Relaxed crystal structures

K2Zn3SiAs4 (Ibam), relaxed in r2SCAN:
{"group": "Ibam", "cell": {"a": 5.739, "b": 11.392, "c": 14.345}, "sites": [["K", "8j", 0.2332, 0.3747, 0], ["Si", "4a", 0, 0, 0.25], ["Zn", "4b", 0.5, 0, 0.25], ["Zn", "8g", 0, 0.2622, 0.25], ["As", "16k", 0.2244, 0.1185, 0.146]]}
